Relaxed point defects in LaCuZnP2 (P3m1)

Each is one defect in a periodic cell, named by the atoms that it adds and removes. Nearby atoms may have rearranged, and its site needn't be the most stable one. Unless it was free, the lattice is the bulk crystal's, which may come from another functional.

One P vacancy (Cu10La10P19Zn10, charge +3), loosely relaxed in r2SCAN:
49
Lattice="-6.0827 -3.5119 -6.7896 -6.0827 -3.5119 6.7896 -8.1103 7.0237 0" pbc="T T T"
P -8.081 -2.358 -5.02
P -10.086 1.164 -5.013
Cu -10.102 -1.174 -4.388
Cu -16.184 2.334 -4.391
Cu -6.531 -0.875 -4.196
Cu -12.128 1.77 -4.164
Zn -8.155 -2.386 -2.615
Zn -12.219 -2.336 -2.598
Zn -10.098 1.149 -2.595
Zn -14.276 1.188 -2.615
Zn -6.093 1.213 -2.617
Zn -4.079 -2.356 -2.392
P -10.169 -1.186 -1.871
P -6.088 -1.188 -1.941
P -2.078 -1.175 -1.923
P -14.26 -1.144 -1.865
P -8.127 2.321 -1.88
P -12.186 2.354 -1.933
P -8.189 -4.7 -1.847
La -10.153 -3.402 -0.056
La -8.227 6.95 -0.075
La -14.188 -3.522 -0.002
La -16.136 -0.048 -0.025
La -14.201 3.477 0.039
La -6.073 3.515 0.024
La -12.154 0.015 0.05
La -8.101 0.018 0.062
La -4.075 0.023 0.068
La -10.125 3.472 0.076
P -12.125 -2.313 1.749
P -8.076 -2.342 1.763
P -14.138 1.154 1.777
P -10.085 1.158 1.805
P -6.044 1.164 1.817
P -12.117 4.673 1.769
P -8.085 4.689 1.776
Cu -14.168 -1.171 2.407
Cu -10.097 -1.18 2.413
Cu -6.022 -1.195 2.395
Cu -12.117 2.345 2.421
Cu -8.06 2.323 2.429
Cu -15.673 2.63 2.651
Zn -8.175 -2.267 4.17
Zn -4.108 -2.338 4.157
Zn -14.177 1.106 4.197
Zn -10.204 1.175 4.187
P -10.183 -1.158 4.898
P -6.116 -1.17 4.926
P -12.208 2.365 4.944

One P vacancy (Cu10La10P19Zn10, charge -3), loosely relaxed in r2SCAN:
49
Lattice="-6.0827 -3.5119 -6.7896 -6.0827 -3.5119 6.7896 -8.1103 7.0237 0" pbc="T T T"
La -6.083 -3.49 -6.699
P -8.1 -2.362 -4.98
P -10.101 1.171 -4.919
Cu -10.085 -1.186 -4.35
Cu -16.17 2.325 -4.37
Zn -4.01 -2.315 -4.316
Cu -6.253 -1.061 -4.243
Cu -12.152 2.09 -4.2
Zn -12.218 -2.352 -2.576
Zn -8.161 -2.354 -2.535
Zn -10.226 1.11 -2.502
Zn -14.229 1.151 -2.545
Zn -6.179 1.162 -2.538
P -8.134 -4.692 -1.855
P -14.255 -1.175 -1.851
P -6.148 -1.17 -1.866
P -2.08 -1.159 -1.871
P -12.215 2.336 -1.871
P -10.191 -1.225 -1.822
P -8.183 2.364 -1.839
La -4.04 -0.02 0.02
La -14.19 3.49 0.038
La -10.161 3.523 0.012
La -14.215 -3.483 0.086
La -12.17 -0.041 0.066
La -8.126 -0.032 0.061
La -6.089 3.513 0.083
La -10.09 -3.584 0.174
La -16.252 0.043 0.194
P -12.111 -2.342 1.842
P -8.013 -2.284 1.833
P -14.072 1.176 1.835
P -10.079 1.184 1.809
P -6.022 1.187 1.793
P -12.123 4.677 1.832
P -8.087 4.664 1.798
Cu -14.119 -1.155 2.43
Cu -10.056 -1.145 2.408
Cu -6.001 -1.143 2.45
Cu -12.085 2.344 2.42
Cu -8.06 2.347 2.409
Cu -16.007 2.437 2.485
Zn -8.13 -2.364 4.239
Zn -14.243 1.221 4.239
Zn -10.193 1.17 4.207
Zn -4.089 -2.342 4.277
P -10.193 -1.176 4.935
P -6.135 -1.15 4.957
P -12.19 2.339 4.975

One P vacancy (Cu10La10P19Zn10, charge +1), loosely relaxed in r2SCAN:
49
Lattice="-6.0827 -3.5119 -6.7896 -6.0827 -3.5119 6.7896 -8.1103 7.0237 0" pbc="T T T"
P -8.086 -2.364 -4.982
P -14.168 1.167 -4.984
P -10.102 1.169 -4.969
Cu -10.102 -1.179 -4.355
Cu -16.186 2.323 -4.357
Cu -6.295 -1.023 -4.241
Cu -12.138 2.078 -4.235
Zn -4.042 -2.33 -3.481
Zn -12.22 -2.331 -2.579
Zn -8.127 -2.344 -2.569
Zn -14.216 1.175 -2.574
Zn -10.169 1.152 -2.556
Zn -6.118 1.163 -2.583
P -6.055 -1.204 -1.917
P -2.086 -1.175 -1.892
P -8.14 2.34 -1.869
P -12.183 2.381 -1.925
P -8.16 -4.694 -1.822
P -14.26 -1.154 -1.823
P -10.167 -1.194 -1.825
La -10.144 -3.472 0.039
La -8.098 0.009 0.047
La -4.072 -0.016 0.037
La -14.172 3.507 0.03
La -10.155 3.501 0.038
La -8.176 6.977 0.038
La -14.197 -3.526 0.053
La -16.179 -0.019 0.077
La -12.163 0.01 0.07
La -6.084 3.514 0.062
P -8.069 -2.355 1.793
P -12.116 -2.331 1.78
P -14.149 1.168 1.804
P -10.089 1.165 1.813
P -6.044 1.155 1.827
P -12.12 4.673 1.81
Cu -14.16 -1.173 2.429
Cu -10.083 -1.18 2.415
Cu -6.038 -1.192 2.417
Cu -12.116 2.337 2.438
Cu -8.064 2.328 2.419
Cu -15.954 2.469 2.568
Zn -8.151 -2.322 4.207
Zn -4.09 -2.329 4.201
Zn -14.215 1.177 4.228
Zn -10.2 1.178 4.204
P -10.185 -1.163 4.923
P -6.114 -1.165 4.957
P -12.203 2.369 4.973

One P vacancy (Cu10La10P19Zn10, charge -1), loosely relaxed in r2SCAN:
49
Lattice="-6.0827 -3.5119 -6.7896 -6.0827 -3.5119 6.7896 -8.1103 7.0237 0" pbc="T T T"
La -6.078 -3.503 -6.755
P -8.079 -2.36 -4.989
P -14.162 1.17 -4.995
P -10.097 1.181 -4.965
Cu -16.169 2.331 -4.396
Cu -10.091 -1.17 -4.341
Cu -6.317 -1.025 -4.218
Cu -12.145 2.058 -4.216
Zn -12.119 4.7 -3.763
Zn -12.233 -2.327 -2.587
Zn -8.134 -2.348 -2.562
Zn -14.231 1.175 -2.566
Zn -6.126 1.165 -2.565
Zn -10.194 1.12 -2.539
P -6.078 -1.19 -1.899
P -2.103 -1.186 -1.891
P -12.19 2.349 -1.903
P -8.163 2.339 -1.866
P -8.129 -4.67 -1.823
P -10.177 -1.222 -1.83
P -14.283 -1.145 -1.847
La -4.047 -0.016 0.032
La -14.162 3.511 0.039
La -10.144 3.523 0.029
La -10.124 -3.573 0.098
La -14.218 -3.503 0.055
La -16.277 0.04 0.136
La -12.184 -0.023 0.061
La -8.119 -0.012 0.052
La -6.094 3.503 0.066
P -12.109 -2.347 1.793
P -8.042 -2.345 1.797
P -14.131 1.173 1.805
P -10.089 1.169 1.802
P -6.029 1.162 1.808
P -12.113 4.672 1.85
Cu -14.131 -1.169 2.437
Cu -10.067 -1.171 2.411
Cu -6.018 -1.177 2.427
Cu -12.104 2.329 2.422
Cu -8.068 2.337 2.423
Cu -15.922 2.486 2.583
Zn -8.141 -2.339 4.219
Zn -14.229 1.184 4.24
Zn -10.208 1.183 4.2
Zn -4.089 -2.32 4.284
P -10.184 -1.173 4.916
P -6.156 -1.135 4.944
P -12.209 2.328 4.956

One P vacancy (Cu10La10P19Zn10, charge -2, atomic moments summing to 0.4 μB), loosely relaxed in r2SCAN:
49
Lattice="-6.0827 -3.5119 -6.7896 -6.0827 -3.5119 6.7896 -8.1103 7.0237 0" pbc="T T T"
La -6.095 -3.496 -6.741
P -8.104 -2.363 -4.991
P -10.095 1.182 -4.935
Cu -16.172 2.333 -4.371
Cu -10.089 -1.181 -4.34
Cu -6.284 -1.067 -4.225
Cu -12.156 2.094 -4.216
Zn -4.004 -2.309 -4.133
Zn -12.228 -2.328 -2.579
Zn -14.228 1.151 -2.553
Zn -8.151 -2.358 -2.539
Zn -10.201 1.104 -2.527
Zn -6.158 1.154 -2.543
P -8.131 -4.689 -1.854
P -6.116 -1.19 -1.881
P -2.094 -1.171 -1.877
P -12.197 2.312 -1.882
P -8.171 2.36 -1.854
P -14.279 -1.167 -1.836
P -10.186 -1.24 -1.811
La -4.06 -0.025 0.025
La -14.185 3.513 0.045
La -10.163 3.518 0.019
La -14.207 -3.506 0.072
La -12.172 -0.032 0.074
La -8.117 -0.022 0.055
La -6.094 3.516 0.065
La -10.074 -3.629 0.161
La -16.297 0.09 0.184
P -12.098 -2.353 1.827
P -8.008 -2.291 1.823
P -14.081 1.173 1.824
P -10.075 1.169 1.801
P -6.025 1.188 1.806
P -12.117 4.673 1.833
P -8.093 4.674 1.79
Cu -14.122 -1.162 2.446
Cu -10.052 -1.154 2.429
Cu -5.997 -1.142 2.442
Cu -12.081 2.336 2.423
Cu -8.066 2.346 2.414
Cu -15.994 2.445 2.493
Zn -8.126 -2.352 4.227
Zn -14.241 1.221 4.236
Zn -10.206 1.184 4.208
Zn -4.094 -2.326 4.265
P -10.192 -1.172 4.929
P -6.133 -1.137 4.963
P -12.202 2.351 4.965

One P vacancy (Cu10La10P19Zn10, charge -4, atomic moments summing to 0.4 μB), loosely relaxed in r2SCAN:
49
Lattice="-6.0827 -3.5119 -6.7896 -6.0827 -3.5119 6.7896 -8.1103 7.0237 0" pbc="T T T"
La -14.119 3.553 -6.623
P -8.119 -2.381 -4.949
P -10.058 1.119 -4.912
Cu -10.102 -1.218 -4.368
Cu -16.201 2.308 -4.357
Zn -12.125 4.689 -4.443
Cu -6.164 -1.097 -4.311
Cu -12.131 2.183 -4.297
Zn -12.211 -2.357 -2.576
Zn -8.136 -2.312 -2.53
Zn -10.252 1.138 -2.534
Zn -14.207 1.152 -2.538
Zn -6.186 1.157 -2.539
P -12.226 2.355 -1.869
P -8.14 -4.683 -1.836
P -14.247 -1.199 -1.829
P -10.196 -1.213 -1.813
P -2.065 -1.165 -1.835
P -6.141 -1.138 -1.848
P -8.192 2.378 -1.84
La -4.041 -0.021 0.034
La -14.181 3.503 0.023
La -10.149 3.527 0.023
La -14.193 -3.511 0.097
La -12.168 -0.022 0.052
La -8.126 -0.03 0.055
La -6.091 3.539 0.093
La -10.098 -3.588 0.173
La -16.262 0.028 0.187
P -12.138 -2.307 1.849
P -8.031 -2.283 1.83
P -14.097 1.188 1.841
P -10.096 1.168 1.815
P -6.047 1.183 1.805
P -8.125 4.619 1.83
P -12.145 4.673 1.833
Cu -10.083 -1.156 2.416
Cu -14.124 -1.141 2.432
Cu -6.029 -1.141 2.438
Cu -12.094 2.345 2.409
Cu -8.095 2.316 2.41
Cu -16.024 2.443 2.492
Zn -10.17 1.156 4.216
Zn -8.122 -2.38 4.253
Zn -4.074 -2.339 4.282
Zn -14.237 1.236 4.25
P -10.191 -1.181 4.946
P -6.118 -1.162 4.959
P -12.168 2.343 4.961

One La vacancy (Cu10La9P20Zn10, charge -3), relaxed in r2SCAN:
49
Lattice="-6.0827 -3.5119 -6.7896 -6.0827 -3.5119 6.7896 -8.1103 7.0237 0" pbc="T T T"
P -8.033 -2.382 -4.995
P -14.159 1.205 -4.987
P -10.088 1.155 -4.994
Cu -10.084 -1.197 -4.391
Cu -6.037 -1.211 -4.373
Cu -16.181 2.338 -4.374
Cu -12.124 2.335 -4.356
Zn -12.211 -2.372 -2.619
Zn -8.172 -2.335 -2.629
Zn -4.063 -2.316 -2.643
Zn -14.241 1.156 -2.627
Zn -10.206 1.173 -2.592
Zn -6.118 1.158 -2.586
P -14.23 -1.191 -1.851
P -2.083 -1.166 -1.877
P -8.155 2.356 -1.878
P -8.168 -4.688 -1.839
P -10.197 -1.168 -1.842
P -6.127 -1.173 -1.838
P -12.215 2.346 -1.831
La -12.175 -0.009 0.048
La -14.161 -3.613 0.07
La -10.169 -3.613 0.068
La -16.293 -0.016 0.062
La -8.107 -0.005 0.056
La -3.977 0.013 0.072
La -14.192 3.503 0.063
La -10.088 3.59 0.067
La -6.127 3.587 0.069
P -10.091 1.163 1.749
P -12.124 -2.361 1.798
P -8.073 -2.348 1.771
P -18.238 1.13 1.773
P -14.152 1.152 1.775
P -6.047 1.185 1.754
P -12.113 4.68 1.791
Cu -14.152 -1.175 2.408
Cu -10.087 -1.184 2.406
Cu -6.028 -1.169 2.411
Cu -16.205 2.309 2.418
Cu -12.107 2.332 2.406
Cu -8.071 2.362 2.397
Zn -8.104 -2.366 4.211
Zn -4.131 -2.366 4.243
Zn -14.243 1.246 4.213
Zn -10.196 1.201 4.171
P -10.175 -1.162 4.91
P -6.118 -1.161 4.892
P -12.204 2.341 4.899

One Cu vacancy (Cu9La10P20Zn10, charge -1), relaxed in r2SCAN:
49
Lattice="-6.0827 -3.5119 -6.7896 -6.0827 -3.5119 6.7896 -8.1103 7.0237 0" pbc="T T T"
La -6.078 -3.503 -6.664
P -8.151 -2.403 -5.026
P -10.085 1.147 -4.991
P -14.145 1.157 -4.992
Cu -10.111 -1.199 -4.383
Cu -16.193 2.317 -4.366
Cu -12.096 2.315 -4.375
Zn -4.16 -2.289 -2.664
Zn -6.128 1.102 -2.657
Zn -12.196 -2.352 -2.591
Zn -8.106 -2.309 -2.65
Zn -14.234 1.169 -2.593
Zn -10.19 1.164 -2.592
P -8.157 -4.676 -1.858
P -14.222 -1.189 -1.871
P -10.176 -1.183 -1.862
P -2.072 -1.164 -1.863
P -8.153 2.344 -1.87
P -12.21 2.366 -1.881
P -6.144 -1.176 -1.831
La -12.158 0.032 0.042
La -8.119 0 0.049
La -4.087 -0.023 0.04
La -14.195 3.508 0.046
La -10.14 3.517 0.045
La -14.172 -3.531 0.122
La -10.148 -3.525 0.127
La -16.187 -0.027 0.051
La -6.084 3.501 0.051
P -8.062 -2.337 1.805
P -12.113 -2.245 1.765
P -18.119 1.12 1.777
P -14.138 1.178 1.786
P -10.088 1.191 1.788
P -6.057 1.159 1.79
P -12.135 4.665 1.795
Cu -14.138 -1.159 2.42
Cu -6.043 -1.178 2.44
Cu -10.085 -1.143 2.414
Cu -16.148 2.336 2.411
Cu -12.116 2.337 2.427
Cu -8.064 2.335 2.413
Zn -8.151 -2.333 4.209
Zn -4.087 -2.333 4.203
Zn -14.236 1.181 4.189
Zn -10.18 1.157 4.191
P -10.189 -1.172 4.929
P -6.119 -1.174 4.948
P -12.209 2.344 4.932

One Zn vacancy (Cu10La10P20Zn9, charge -2), relaxed in r2SCAN:
49
Lattice="-6.0827 -3.5119 -6.7896 -6.0827 -3.5119 6.7896 -8.1103 7.0237 0" pbc="T T T"
La -14.152 3.526 -6.701
P -8.078 -2.352 -5.008
P -10.096 1.16 -4.995
Cu -10.098 -1.187 -4.391
Cu -16.18 2.331 -4.387
Cu -5.997 -1.211 -4.321
Cu -12.128 2.394 -4.312
Zn -12.21 -2.344 -2.609
Zn -8.15 -2.31 -2.592
Zn -6.156 1.142 -2.582
Zn -14.195 1.162 -2.591
Zn -10.222 1.165 -2.585
P -8.141 -4.683 -1.881
P -14.248 -1.193 -1.871
P -10.192 -1.19 -1.87
P -6.171 -1.148 -1.864
P -8.165 2.372 -1.883
P -2.014 -1.127 -1.841
P -12.207 2.285 -1.848
La -12.172 -0.018 0.045
La -8.127 -0.001 0.031
La -4.049 -0.032 -0.031
La -14.162 3.521 -0.03
La -10.161 3.526 -0.031
La -10.13 -3.551 0.109
La -14.191 -3.517 0.07
La -16.243 0.012 0.107
La -6.089 3.513 0.058
P -12.129 -2.356 1.8
P -8.046 -2.343 1.783
P -18.197 1.173 1.836
P -14.144 1.185 1.783
P -10.106 1.177 1.771
P -6.036 1.162 1.769
P -12.121 4.681 1.775
P -8.07 4.667 1.784
Cu -14.144 -1.168 2.415
Cu -10.09 -1.175 2.405
Cu -6.028 -1.174 2.393
Cu -12.116 2.345 2.393
Cu -8.077 2.332 2.401
Cu -16.205 2.32 2.459
Zn -8.111 -2.361 4.196
Zn -4.077 -2.335 4.186
Zn -14.245 1.236 4.196
Zn -10.177 1.163 4.176
P -10.182 -1.171 4.908
P -6.104 -1.151 4.922
P -12.179 2.346 4.92

One interstitial P atom (Cu10La10P21Zn10, charge +1), loosely relaxed in r2SCAN:
51
Lattice="-6.0827 -3.5119 -6.7896 -6.0827 -3.5119 6.7896 -8.1103 7.0237 0" pbc="T T T"
P -14.151 1.125 -4.957
P -10.095 1.168 -5.003
P -8.115 -2.32 -4.946
Cu -10.163 -1.13 -4.375
Cu -6.037 -1.093 -4.395
Cu -16.289 2.282 -4.355
Cu -12.044 2.31 -4.374
P -14.201 3.483 -4.204
Zn -12.183 -2.337 -2.62
Zn -10.149 1.162 -2.591
Zn -6.134 1.2 -2.592
Zn -8.17 -2.31 -2.512
Zn -4.046 -2.311 -2.541
Zn -14.225 1.125 -2.514
P -14.217 -1.191 -1.864
P -10.181 -1.161 -1.856
P -2.048 -1.15 -1.906
P -8.146 2.353 -1.878
P -8.197 -4.708 -1.834
P -6.107 -1.127 -1.832
P -12.153 2.325 -1.838
La -14.187 -3.517 0.023
La -10.139 -3.515 0.036
La -16.212 -0.017 0.029
La -4.051 0.009 0.029
La -14.181 3.498 0.035
La -10.13 3.495 0.033
La -6.082 3.517 0.02
La -12.155 -0.005 0.058
La -8.105 0.016 0.056
P -12.129 -2.35 1.801
P -8.061 -2.34 1.759
P -18.156 1.192 1.814
P -14.146 1.158 1.757
P -10.092 1.163 1.785
P -6.035 1.172 1.773
P -12.131 4.671 1.759
Cu -14.16 -1.174 2.41
Cu -10.088 -1.185 2.407
Cu -6.042 -1.173 2.396
Cu -12.124 2.323 2.405
Cu -8.061 2.27 2.427
Cu -16.105 2.37 2.411
Zn -4.117 -2.353 4.16
Zn -8.162 -2.306 4.153
Zn -14.217 1.16 4.154
Zn -10.164 1.172 4.169
P -10.179 -1.156 4.912
P -6.129 -1.149 4.872
P -12.187 2.33 4.87
La -14.182 3.512 6.673

One interstitial P atom (Cu10La10P21Zn10, charge +3), loosely relaxed in r2SCAN:
51
Lattice="-6.0827 -3.5119 -6.7896 -6.0827 -3.5119 6.7896 -8.1103 7.0237 0" pbc="T T T"
P -10.078 1.202 -4.962
P -8.028 -2.342 -4.89
P -14.155 1.219 -4.924
Cu -6.01 -1.051 -4.334
Cu -16.287 2.281 -4.334
Cu -12.07 2.341 -4.333
Cu -10.192 -1.082 -4.244
P -6.18 -3.489 -3.971
Zn -10.123 1.24 -2.561
Zn -6.122 1.265 -2.558
Zn -12.19 -2.29 -2.546
Zn -8.207 -2.235 -2.454
Zn -4.017 -2.25 -2.497
Zn -14.2 1.106 -2.469
P -8.183 -4.672 -1.815
P -14.224 -1.164 -1.808
P -10.185 -1.095 -1.806
P -6.111 -1.076 -1.811
P -2.05 -1.089 -1.846
P -12.157 2.374 -1.835
P -8.137 2.412 -1.826
La -6.064 3.542 0.047
La -14.167 -3.465 0.072
La -10.136 -3.454 0.08
La -6.089 -3.478 0.072
La -16.203 0.028 0.081
La -4.071 0.046 0.057
La -12.161 0.055 0.117
La -8.101 0.081 0.107
La -10.141 3.539 0.057
P -10.096 -5.817 1.85
P -12.118 -2.304 1.848
P -8.075 -2.298 1.822
P -4.035 -2.306 1.804
P -14.166 1.204 1.815
P -10.095 1.229 1.852
P -6.033 1.229 1.855
Cu -6.048 -1.132 2.443
Cu -8.02 -4.614 2.489
Cu -14.158 -1.139 2.473
Cu -10.083 -1.119 2.464
Cu -8.075 2.339 2.513
Cu -12.14 2.37 2.451
Zn -4.119 -2.299 4.196
Zn -8.154 -2.237 4.206
Zn -14.217 1.214 4.202
Zn -10.184 1.216 4.233
P -6.122 -1.098 4.934
P -12.198 2.383 4.924
P -10.17 -1.112 4.97
La -6.049 -3.468 6.653

One interstitial P atom (Cu10La10P21Zn10, charge -1), loosely relaxed in r2SCAN:
51
Lattice="-6.0827 -3.5119 -6.7896 -6.0827 -3.5119 6.7896 -8.1103 7.0237 0" pbc="T T T"
P -8.139 -2.375 -5.091
P -10.092 1.193 -5.032
P -12.495 4.45 -4.919
Cu -6.234 -1.172 -4.47
Cu -10.081 -1.14 -4.461
Cu -12.183 2.167 -4.414
Cu -16.183 2.316 -4.422
Zn -12.241 -2.299 -2.689
Zn -8.167 -2.333 -2.681
Zn -14.282 1.167 -2.661
Zn -10.223 1.188 -2.651
Zn -6.145 1.111 -2.635
Zn -4.182 -2.4 -2.545
P -8.193 -4.677 -2.004
P -10.196 -1.14 -1.968
P -14.254 -1.155 -1.912
P -6.176 -1.22 -1.865
P -2.142 -1.225 -1.862
P -12.271 2.306 -1.863
P -8.165 2.273 -1.875
La -10.223 -3.47 -0.15
La -8.194 6.974 -0.093
La -14.228 -3.492 -0.006
La -8.113 -0.051 0.02
La -12.152 -0.021 0.01
La -4.086 -0.006 -0.009
La -14.269 3.436 0.037
La -10.152 3.476 0.001
La -6.086 3.509 0.003
La -16.255 0.058 0.056
P -8.77 -4.792 1.633
P -6.011 1.215 1.717
P -8.107 4.638 1.72
P -12.099 4.666 1.708
P -12.129 -2.376 1.775
P -10.028 1.128 1.755
P -7.922 -2.204 1.856
P -13.894 1.168 1.869
Cu -14.112 -1.17 2.382
Cu -10.064 -1.191 2.401
Cu -5.906 -1.061 2.363
Cu -8.035 2.325 2.36
Cu -11.932 2.362 2.408
Cu -15.269 2.763 3.003
Zn -4.12 -2.349 4.11
Zn -8.234 -2.282 4.221
Zn -10.163 1.173 4.152
Zn -14.086 1.032 4.256
P -6.176 -1.148 4.828
P -10.237 -1.166 4.889
P -12.151 2.352 4.916

One interstitial P atom (Cu10La10P21Zn10, charge +2, atomic moments summing to 0.6 μB), relaxed in r2SCAN:
51
Lattice="-6.0827 -3.5119 -6.7896 -6.0827 -3.5119 6.7896 -8.1103 7.0237 0" pbc="T T T"
P -10.086 1.207 -4.959
P -8.077 -2.304 -4.892
P -14.153 1.188 -4.918
Cu -10.179 -1.087 -4.277
Cu -6.02 -1.044 -4.339
Cu -16.287 2.3 -4.325
Cu -12.06 2.351 -4.329
P -6.149 -3.48 -4.078
Zn -10.134 1.225 -2.554
Zn -12.192 -2.289 -2.55
Zn -4.033 -2.256 -2.496
Zn -8.186 -2.244 -2.454
Zn -14.218 1.15 -2.464
Zn -6.125 1.25 -2.547
P -8.191 -4.662 -1.8
P -14.225 -1.149 -1.808
P -10.184 -1.103 -1.807
P -6.108 -1.081 -1.796
P -2.047 -1.102 -1.844
P -12.158 2.374 -1.817
P -8.139 2.406 -1.829
La -14.183 -3.469 0.07
La -10.137 -3.456 0.083
La -6.083 -3.478 0.081
La -16.211 0.029 0.083
La -12.157 0.051 0.114
La -8.106 0.072 0.11
La -4.061 0.051 0.065
La -10.134 3.532 0.071
La -6.066 3.548 0.057
P -8.068 -2.297 1.819
P -4.029 -2.307 1.805
P -14.157 1.206 1.811
P -10.096 1.216 1.85
P -6.035 1.222 1.844
P -10.067 -5.795 1.855
P -12.126 -2.303 1.85
Cu -6.047 -1.128 2.447
Cu -8.009 -4.613 2.477
Cu -14.16 -1.131 2.465
Cu -10.085 -1.132 2.462
Cu -8.072 2.328 2.501
Cu -12.134 2.369 2.454
Zn -8.153 -2.261 4.211
Zn -4.117 -2.299 4.202
Zn -14.216 1.213 4.202
Zn -10.179 1.217 4.233
P -6.126 -1.103 4.933
P -12.197 2.384 4.925
P -10.171 -1.115 4.966
La -6.06 -3.464 6.7

One interstitial La atom (Cu10La11P20Zn10, charge +3), loosely relaxed in r2SCAN:
51
Lattice="-6.0827 -3.5119 -6.7896 -6.0827 -3.5119 6.7896 -8.1103 7.0237 0" pbc="T T T"
P -10.028 1.117 -5.052
P -8.151 -2.359 -4.996
Cu -5.929 -0.896 -4.469
Cu -11.939 2.193 -4.515
Cu -10.201 -1.162 -4.417
La -14.199 3.502 -3.434
Zn -10.108 1.201 -2.655
Zn -6.118 1.241 -2.651
Zn -12.215 -2.381 -2.641
Zn -8.439 -2.077 -2.612
Zn -14.295 0.757 -2.618
Zn -11.842 4.867 -2.586
P -8.205 -4.733 -1.898
P -10.31 -1.082 -1.854
P -6.135 -1.105 -1.913
P -12.129 2.347 -1.897
P -8.127 2.357 -1.887
P -14.244 -1.338 -1.835
P -1.915 -1.073 -1.831
La -14.163 -3.555 0.026
La -10.139 -3.467 0.009
La -16.183 -0.034 0.032
La -4.097 -0.012 0.008
La -10.14 3.48 0.031
La -6.053 3.466 -0.019
La -8.126 0.031 0.053
La -12.186 0.05 0.067
La -14.225 3.482 0.145
P -12.122 -2.248 1.74
P -12.212 4.625 1.739
P -8.094 -2.331 1.778
P -18.138 1.207 1.81
P -14.173 1.155 1.802
P -10.11 1.178 1.786
P -6.066 1.155 1.764
P -8.052 4.615 1.799
Cu -2.24 -1.26 2.222
Cu -14.151 -1.171 2.41
Cu -10.082 -1.154 2.402
Cu -6.077 -1.172 2.402
Cu -8.079 2.243 2.391
Cu -12.141 2.308 2.421
Cu -16.122 2.379 2.421
Zn -4.12 -2.372 4.131
Zn -8.122 -2.271 4.162
Zn -10.21 1.121 4.162
Zn -14.164 1.163 4.19
P -10.165 -1.19 4.895
P -6.094 -1.167 4.892
P -12.178 2.336 4.904
La -14.126 3.541 6.674

One interstitial La atom (Cu10La11P20Zn10, charge +2, atomic moments summing to 0.5 μB), loosely relaxed in r2SCAN:
51
Lattice="-6.0827 -3.5119 -6.7896 -6.0827 -3.5119 6.7896 -8.1103 7.0237 0" pbc="T T T"
P -8.148 -2.357 -4.999
P -10.03 1.119 -5.043
Cu -5.944 -0.91 -4.479
Cu -11.942 2.203 -4.524
Cu -10.192 -1.167 -4.433
La -14.193 3.5 -3.402
Zn -12.214 -2.387 -2.643
Zn -8.425 -2.054 -2.623
Zn -14.348 0.751 -2.64
Zn -10.118 1.206 -2.646
Zn -6.119 1.231 -2.641
Zn -11.809 4.847 -2.593
P -8.195 -4.729 -1.88
P -10.312 -1.087 -1.854
P -6.143 -1.106 -1.897
P -12.12 2.353 -1.872
P -8.129 2.36 -1.881
P -14.245 -1.34 -1.839
P -1.908 -1.065 -1.838
La -14.168 -3.561 0.019
La -10.132 -3.472 0.01
La -20.215 0.013 -0.047
La -16.181 -0.033 0.028
La -4.087 -0.008 0.002
La -10.132 3.495 0.034
La -6.055 3.471 -0.019
La -8.136 0.024 0.051
La -12.191 0.052 0.066
La -14.221 3.486 0.115
P -12.127 -2.253 1.745
P -8.095 -2.328 1.775
P -18.147 1.198 1.807
P -14.171 1.158 1.803
P -10.114 1.174 1.781
P -6.065 1.154 1.756
P -12.209 4.629 1.75
P -8.046 4.619 1.796
Cu -2.233 -1.249 2.21
Cu -14.152 -1.168 2.41
Cu -10.09 -1.158 2.393
Cu -6.078 -1.163 2.396
Cu -8.079 2.248 2.37
Cu -12.135 2.306 2.426
Cu -16.132 2.378 2.402
Zn -4.113 -2.37 4.145
Zn -8.119 -2.271 4.157
Zn -10.211 1.118 4.163
Zn -14.162 1.167 4.19
P -10.163 -1.191 4.896
P -6.095 -1.166 4.892
P -12.174 2.333 4.903

One interstitial Cu atom (Cu11La10P20Zn10, charge +1), loosely relaxed in r2SCAN:
51
Lattice="-6.0827 -3.5119 -6.7896 -6.0827 -3.5119 6.7896 -8.1103 7.0237 0" pbc="T T T"
P -8.033 -2.36 -5.006
P -14.14 1.184 -5.017
P -10.069 1.152 -5.023
Cu -10.077 -1.184 -4.363
Cu -6.026 -1.106 -4.405
Cu -16.225 2.301 -4.404
Cu -12.03 2.282 -4.412
Cu -14.111 3.49 -3.719
Zn -12.203 -2.342 -2.62
Zn -8.204 -2.308 -2.586
Zn -4.025 -2.259 -2.589
Zn -14.255 1.085 -2.584
Zn -10.174 1.188 -2.628
Zn -6.135 1.19 -2.611
P -8.168 -4.69 -1.882
P -14.239 -1.198 -1.876
P -6.127 -1.159 -1.888
P -2.052 -1.151 -1.887
P -10.195 -1.148 -1.882
P -8.158 2.349 -1.883
P -12.233 2.363 -1.906
La -14.194 -3.523 0.033
La -10.131 -3.492 0.038
La -6.102 -3.49 0.043
La -16.218 -0.031 0.033
La -12.16 -0.01 0.043
La -4.059 0.006 0.04
La -10.138 3.513 0.035
La -6.059 3.502 0.032
La -8.108 -0.012 0.054
P -12.117 -2.333 1.775
P -8.069 -2.348 1.777
P -18.216 1.148 1.761
P -14.153 1.168 1.762
P -10.09 1.174 1.772
P -6.027 1.172 1.777
P -12.127 4.678 1.763
Cu -14.141 -1.175 2.409
Cu -10.09 -1.169 2.405
Cu -6.038 -1.174 2.398
Cu -16.179 2.33 2.413
Cu -12.118 2.339 2.392
Cu -8.056 2.344 2.422
Zn -8.156 -2.311 4.166
Zn -4.113 -2.349 4.158
Zn -14.222 1.162 4.153
Zn -10.188 1.152 4.166
P -10.184 -1.172 4.909
P -6.126 -1.157 4.898
P -12.202 2.331 4.889
La -14.187 3.505 6.736
